Relaxed surfaces of BaWO4 (I41/a)

Miller indices refer to the conventional cell with roughly a = 5.7 Å, c = 12.7 Å. A slab's termination, or an adsorbate's site, needn't be the most stable one. Unless it was free, the lattice is the bulk crystal's, which may come from another functional.

A (001) slab (4 Ba, 16 O and 4 W atoms), relaxed in r2SCAN+rVV10:
24
Lattice="5.6201 0 0 0 5.6201 0 0 0 27.2324" pbc="T T F"
O 1.615 0.602 8.011
O 4.005 2.208 8.011
Ba 0 4.215 8.896
W 2.81 1.405 9.035
O 3.649 0.11 9.976
O 1.971 2.7 9.976
O 0.759 0.101 11.01
O 4.861 2.709 11.01
W 0 1.405 11.979
Ba 2.81 4.215 12.071
O 4.347 0.694 13.003
O 1.273 2.116 13.003
O 4.347 3.505 14.23
O 1.273 4.926 14.23
Ba 2.81 1.405 15.162
W 0 4.215 15.253
O 0.759 2.911 16.223
O 4.861 5.519 16.223
O 3.649 2.92 17.256
O 1.971 5.51 17.256
W 2.81 4.215 18.197
Ba 0 1.405 18.337
O 1.615 3.412 19.221
O 4.005 5.018 19.221

A (001) slab with W2O6 beyond the crystal's formula (8 Ba, 38 O and 10 W atoms), relaxed in r2SCAN+rVV10:
56
Lattice="5.6201 0 0 0 11.2402 0 0 0 33.5232" pbc="T T F"
O 1.727 6.364 7.982
W 1.739 5.835 9.607
O 1.836 4.093 9.687
O 0.261 6.426 10.48
O 3.204 6.587 10.557
O 3.424 0.946 11.096
O 4.832 9.692 11.225
O 4.917 4.038 11.394
Ba 1.56 2.664 11.922
W 4.293 5.595 11.856
Ba 1.348 8.465 12.119
W 4.23 11.059 12.177
O 2.844 5.096 12.774
O 0.018 0.642 12.952
O 5.317 6.401 13.074
O 2.948 10.396 13.261
O 3.038 2.132 14.116
O 0.061 3.424 14.24
O 2.835 7.701 14.214
O 5.48 9.169 14.189
Ba 1.412 0.051 15.205
W 4.301 2.808 15.182
Ba 1.406 5.593 15.162
W 4.168 8.426 15.163
O 3.59 4.166 16.105
O 4.914 1.487 16.215
O 4.894 7.135 16.154
O 3.467 9.672 16.224
O 2.153 1.568 17.299
O 0.707 9.753 17.308
O 0.726 4.105 17.369
O 2.03 7.075 17.418
W 1.319 8.432 18.341
Ba 4.208 11.189 18.318
W 1.453 2.814 18.36
Ba 4.214 5.647 18.361
O 0.14 2.071 19.334
O 2.785 3.54 19.309
O 5.559 7.816 19.283
O 2.582 9.109 19.407
O 2.672 0.844 20.262
O 0.303 4.839 20.449
O 5.602 10.598 20.571
O 2.776 6.145 20.749
W 1.39 0.181 21.346
Ba 4.272 2.776 21.405
Ba 4.061 8.576 21.601
W 1.327 5.645 21.667
O 0.703 7.202 22.129
O 0.789 1.548 22.298
O 2.196 10.294 22.427
O 2.416 4.654 22.966
O 5.359 4.814 23.043
O 3.784 7.147 23.836
W 3.881 5.405 23.916
O 3.893 4.877 25.541

A (001) slab with W2O6 beyond the crystal's formula (3 Ba, 18 O and 5 W atoms), relaxed in r2SCAN+rVV10:
26
Lattice="5.6201 0 0 0 5.6201 0 0 0 30.3778" pbc="T T F"
O 5.14 1.52 7.927
W 5.557 1.611 9.575
O 1.675 1.719 9.751
O 4.771 3.116 10.428
O 4.979 0.143 10.49
O 1.696 4.653 11.521
W 0.048 4.167 11.832
Ba 2.902 1.36 12.052
O 0.341 2.651 12.752
O 4.888 5.195 13.059
O 3.296 2.875 14.189
O 2.142 0.02 14.258
Ba 5.562 1.378 15.187
W 2.723 4.233 15.189
O 1.328 3.59 16.096
O 4.098 4.741 16.204
O 1.77 0.705 17.32
O 4.312 1.787 17.626
Ba 5.609 4.343 18.327
W 2.797 1.49 18.545
O 2.308 3.138 18.854
O 3.847 0.594 19.949
O 1.2 0.804 19.889
O 5.243 3.118 20.63
W 5.352 1.38 20.803
O 5.441 0.959 22.451

A (001) slab with O4 beyond the crystal's formula (8 Ba, 36 O and 8 W atoms), relaxed in r2SCAN+rVV10:
52
Lattice="5.6201 0 0 0 11.2402 0 0 0 33.5232" pbc="T T F"
O 4.802 6.587 9.75
O 0.357 6.825 9.959
O 4.494 3.356 11.166
O 1.315 4.884 11.179
O 4.338 9.158 11.184
O 1.134 10.709 11.175
Ba 2.805 7.047 12.012
Ba 2.816 1.396 12.051
W 0.047 4.175 12.195
W 5.582 9.881 12.201
O 4.838 5.524 13.054
O 0.801 8.546 13.082
O 0.849 2.909 13.193
O 4.769 11.151 13.194
O 3.56 8.536 14.146
O 3.577 2.924 14.16
O 2.078 5.523 14.161
O 2.035 11.136 14.152
W 2.814 4.216 15.138
W 2.806 9.839 15.116
Ba 0 7.023 15.193
Ba 5.618 1.409 15.252
O 4.096 4.924 16.148
O 1.533 9.117 16.128
O 1.544 3.512 16.168
O 4.067 10.548 16.151
O 1.553 0.692 17.372
O 4.087 2.123 17.395
O 1.524 6.316 17.375
O 4.076 7.728 17.356
Ba 0 4.217 18.33
Ba 0.002 9.831 18.271
W 2.814 1.402 18.407
W 2.806 7.025 18.385
O 3.585 0.105 19.371
O 2.06 2.704 19.378
O 3.542 5.717 19.362
O 2.043 8.316 19.363
O 0.852 0.089 20.329
O 4.771 8.332 20.33
O 4.819 2.694 20.441
O 0.782 5.716 20.469
W 0.038 1.36 21.322
W 5.574 7.066 21.328
Ba 2.815 4.193 21.511
Ba 2.804 9.845 21.472
O 4.486 0.531 22.348
O 1.282 2.083 22.339
O 4.305 6.356 22.344
O 1.126 7.884 22.357
O 5.264 4.415 23.564
O 0.818 4.654 23.773

A (001) slab with O4 beyond the crystal's formula (8 Ba, 36 O and 8 W atoms), relaxed in r2SCAN+rVV10:
52
Lattice="5.6201 0 0 0 11.2402 0 0 0 33.5232" pbc="T T F"
O 4.909 6.734 9.747
O 0.472 7 9.819
O 4.505 3.344 11.153
O 1.329 4.877 11.176
O 4.319 9.163 11.175
O 1.124 10.713 11.165
Ba 2.813 1.403 12.047
Ba 2.805 7.036 12.013
W 0.054 4.173 12.184
W 5.572 9.88 12.192
O 4.841 5.528 13.038
O 0.792 8.534 13.06
O 0.85 2.909 13.196
O 4.764 11.147 13.195
O 3.557 8.534 14.141
O 2.031 11.134 14.146
O 3.578 2.922 14.16
O 2.08 5.526 14.163
W 2.815 4.214 15.14
W 2.805 9.839 15.113
Ba 5.617 7.021 15.188
Ba 0 1.41 15.251
O 4.101 4.922 16.15
O 1.529 9.116 16.124
O 1.546 3.51 16.174
O 4.068 10.551 16.15
O 4.075 7.73 17.349
O 1.553 0.69 17.373
O 4.092 2.124 17.399
O 1.519 6.318 17.373
Ba 0.003 4.22 18.335
Ba 0 9.83 18.272
W 2.815 1.401 18.41
W 2.805 7.026 18.383
O 3.59 0.107 19.377
O 2.063 2.706 19.382
O 3.54 5.715 19.36
O 2.042 8.318 19.363
O 0.856 0.093 20.329
O 4.77 8.331 20.327
O 4.828 2.706 20.463
O 0.78 5.712 20.485
W 0.048 1.36 21.331
W 5.566 7.067 21.339
Ba 2.816 4.204 21.51
Ba 2.807 9.837 21.476
O 1.301 2.077 22.348
O 4.291 6.363 22.347
O 4.496 0.527 22.358
O 1.115 7.896 22.37
O 5.148 4.24 23.704
O 0.711 4.507 23.776

A (001) slab with O4 beyond the crystal's formula (8 Ba, 36 O and 8 W atoms, net moment 4 μB), relaxed in r2SCAN+rVV10:
52
Lattice="5.6201 0 0 0 11.2402 0 0 0 33.5232" pbc="T T F"
O 5.102 6.728 9.514
O 0.529 7.321 9.523
O 4.48 3.361 11.164
O 1.275 4.925 11.177
O 4.348 9.118 11.179
O 1.133 10.69 11.167
Ba 2.809 7.024 12.035
Ba 2.808 1.406 12.057
W 0.034 4.186 12.19
W 5.583 9.863 12.195
O 4.815 5.521 13.071
O 0.808 8.528 13.074
O 0.845 2.916 13.182
O 4.766 11.133 13.183
O 3.561 8.53 14.149
O 2.033 11.128 14.149
O 3.573 2.916 14.167
O 2.07 5.521 14.166
W 2.812 4.213 15.139
W 2.807 9.836 15.118
Ba 0 1.409 15.243
Ba 5.619 7.019 15.198
O 1.532 9.118 16.13
O 4.068 10.55 16.15
O 1.544 3.509 16.17
O 4.093 4.922 16.15
O 1.552 0.691 17.373
O 4.088 2.123 17.393
O 1.527 6.318 17.373
O 4.076 7.731 17.354
Ba 0.002 4.221 18.325
Ba 0 9.831 18.28
W 2.813 1.404 18.406
W 2.808 7.027 18.385
O 3.587 0.112 19.374
O 2.06 2.71 19.374
O 3.55 5.719 19.357
O 2.047 8.324 19.357
O 0.855 0.107 20.34
O 4.775 8.325 20.342
O 4.812 2.712 20.449
O 0.805 5.719 20.452
W 0.037 1.378 21.328
W 5.586 7.054 21.333
Ba 2.811 4.216 21.488
Ba 2.812 9.835 21.466
O 1.272 2.122 22.344
O 4.345 6.315 22.347
O 4.487 0.55 22.357
O 1.14 7.879 22.359
O 5.091 3.919 24.001
O 0.518 4.512 24.009
